Relaxed crystal structures

MgHgSi2P4 (I-4), relaxed in r2SCANh:
{"group": "I-4", "cell": {"a": 5.661, "c": 10.412}, "sites": [["Mg", "2a", 0, 0, 0], ["Hg", "2c", 0, 0.5, 0.25], ["Si", "2b", 0, 0, 0.5], ["Si", "2d", 0, 0.5, 0.75], ["P", "8g", 0.2067, 0.7467, 0.6231]]}

CaHgSi2P4 (I-4), relaxed in r2SCANh:
{"group": "I-4", "cell": {"a": 6.092, "c": 9.514}, "sites": [["Ca", "2a", 0, 0, 0], ["Hg", "2c", 0, 0.5, 0.25], ["Si", "2b", 0, 0, 0.5], ["Si", "2d", 0, 0.5, 0.75], ["P", "8g", 0.1859, 0.7597, 0.6298]]}

MgHgGe2P4 (I-4), relaxed in r2SCANh:
{"group": "I-4", "cell": {"a": 5.726, "c": 10.739}, "sites": [["Mg", "2a", 0, 0, 0], ["Hg", "2c", 0, 0.5, 0.25], ["Ge", "2b", 0, 0, 0.5], ["Ge", "2d", 0, 0.5, 0.75], ["P", "8g", 0.2189, 0.7471, 0.6234]]}

MgCdSi2P4 (I-4), relaxed in r2SCANh:
{"group": "I-4", "cell": {"a": 5.693, "c": 10.339}, "sites": [["Mg", "2a", 0, 0, 0], ["Cd", "2c", 0, 0.5, 0.25], ["Si", "2b", 0, 0, 0.5], ["Si", "2d", 0, 0.5, 0.75], ["P", "8g", 0.2055, 0.7469, 0.6231]]}

MgHgSi2As4 (I-4), relaxed in r2SCANh:
{"group": "I-4", "cell": {"a": 5.883, "c": 10.855}, "sites": [["Mg", "2a", 0, 0, 0], ["Hg", "2c", 0, 0.5, 0.25], ["Si", "2b", 0, 0, 0.5], ["Si", "2d", 0, 0.5, 0.75], ["As", "8g", 0.2118, 0.7457, 0.6225]]}

CaCdSi2P4 (I-4), relaxed in r2SCANh:
{"group": "I-4", "cell": {"a": 6.191, "c": 9.094}, "sites": [["Ca", "2a", 0, 0, 0], ["Cd", "2c", 0, 0.5, 0.25], ["Si", "2b", 0, 0, 0.5], ["Si", "2d", 0, 0.5, 0.75], ["P", "8g", 0.1848, 0.7603, 0.6309]]}

SrCdSi2P4 (I-4), relaxed in r2SCANh:
{"group": "I-4", "cell": {"a": 6.415, "c": 8.55}, "sites": [["Sr", "2a", 0, 0, 0], ["Cd", "2c", 0, 0.5, 0.25], ["Si", "2b", 0, 0, 0.5], ["Si", "2d", 0, 0.5, 0.75], ["P", "8g", 0.1759, 0.7678, 0.6394]]}
